Relaxed surfaces of ZrNb5 (P-3m1)

Miller indices refer to the conventional cell with roughly a = 4.7 Å, c = 5.8 Å. A slab's termination, or an adsorbate's site, needn't be the most stable one. Unless it was free, the lattice is the bulk crystal's, which may come from another functional.

A (10-12) slab (25 Nb and 5 Zr atoms), relaxed in r2SCAN+rVV10:
30
Lattice="4.6579 0 0 0 10.0171 0 0 0 24.7451" pbc="T T F"
Zr 0 3.655 7.439
Nb 2.329 1.936 7.729
Nb 2.329 5.485 7.741
Nb 0 7.019 7.733
Nb 2.329 8.591 7.728
Nb 0 0.355 7.828
Nb 2.329 3.66 9.883
Nb 0 5.321 9.897
Zr 2.329 0.311 10.035
Nb 0 2.078 9.985
Nb 2.329 7.035 10.027
Nb 0 8.656 9.978
Nb 2.329 5.263 12.203
Nb 0 3.69 12.324
Nb 0 0.371 12.421
Nb 2.329 2.03 12.373
Zr 0 7.039 12.373
Nb 2.329 8.814 12.542
Zr 2.329 3.749 14.71
Nb 2.329 7.042 14.718
Nb 0 1.982 14.76
Nb 0 5.422 14.767
Nb 0 8.757 14.848
Nb 2.329 0.4 14.863
Nb 0 3.705 16.917
Nb 2.329 2.124 17.016
Nb 2.329 5.487 17.018
Nb 0 7.058 17.012
Nb 2.329 8.592 17.004
Zr 0 0.405 17.306

A (0001) slab (15 Nb and 3 Zr atoms), relaxed in r2SCAN+rVV10 with the first 8 atoms held:
18
Lattice="4.6579 0 0 -2.3289 4.0339 0 0 0 31.7104" pbc="T T F"
Nb 0 2.689 12.335
Zr 0 0 13.437
Nb 2.329 1.345 14.539
Nb 0 2.689 15.385
Nb 0 0 16.406
Nb 2.329 1.345 17.427
Nb 0 2.689 18.273
Zr 0 0 19.375
Zr 0 0 7.617
Nb 2.329 1.345 8.729
Nb 0 2.689 9.459
Nb 0 0 10.444
Nb 2.329 1.345 11.463
Nb 2.329 1.345 20.423
Nb 0 2.689 21.253
Nb 0 0 22.411
Nb 2.329 1.345 23.188
Nb 0 2.689 23.891

A (10-13) slab (60 Nb and 12 Zr atoms), relaxed in r2SCAN+rVV10:
72
Lattice="4.6579 0 0 0 26.9593 0 0 0 25.6609" pbc="T T F"
Zr 0 26.926 7.746
Nb 2.329 1.917 8.104
Nb 0 15.436 8.149
Nb 2.329 16.99 8.25
Nb 0 3.36 8.317
Nb 0 18.447 8.475
Nb 2.329 4.954 8.57
Nb 2.329 20.228 8.929
Nb 0 6.677 8.974
Nb 0 21.769 9.049
Zr 2.329 23.505 9.078
Nb 2.329 8.202 9.155
Zr 0 9.973 9.155
Nb 2.329 11.708 9.676
Nb 0 25.077 9.769
Nb 0 13.184 9.875
Nb 2.329 26.689 9.859
Nb 2.329 14.828 10.017
Nb 0 1.341 10.214
Nb 0 16.525 10.523
Nb 2.329 3.015 10.585
Nb 2.329 18.128 10.736
Nb 0 4.644 10.78
Zr 0 19.793 11.05
Zr 2.329 6.271 11.171
Nb 2.329 21.522 11.394
Nb 0 8.02 11.452
Nb 2.329 9.57 11.599
Nb 0 23.042 11.629
Nb 0 11.186 11.858
Nb 2.329 24.668 11.93
Nb 2.329 12.843 12.183
Nb 0 26.324 12.288
Nb 0 14.397 12.366
Nb 2.329 0.92 12.513
Zr 2.329 16.062 12.792
Zr 0 2.649 12.869
Nb 0 17.79 13.148
Nb 2.329 4.313 13.295
Nb 2.329 19.346 13.373
Nb 0 5.868 13.478
Nb 0 21.001 13.73
Nb 2.329 7.524 13.803
Nb 2.329 22.628 14.032
Nb 0 9.14 14.062
Nb 2.329 10.69 14.209
Nb 0 24.148 14.267
Zr 0 12.44 14.49
Zr 2.329 25.877 14.611
Nb 0 0.582 14.925
Nb 2.329 14.066 14.881
Nb 2.329 2.185 15.138
Nb 0 15.696 15.076
Nb 2.329 17.37 15.447
Nb 0 3.882 15.643
Nb 2.329 5.526 15.786
Nb 0 18.981 15.802
Nb 2.329 20.593 15.892
Nb 0 7.002 15.985
Zr 2.329 8.738 16.506
Nb 0 10.508 16.506
Zr 0 22.165 16.583
Nb 2.329 23.901 16.612
Nb 2.329 12.033 16.687
Nb 0 25.441 16.732
Nb 0 13.756 17.091
Nb 2.329 0.264 17.186
Nb 2.329 15.35 17.344
Nb 0 1.72 17.411
Nb 2.329 3.274 17.512
Nb 0 16.793 17.557
Zr 2.329 18.744 17.915
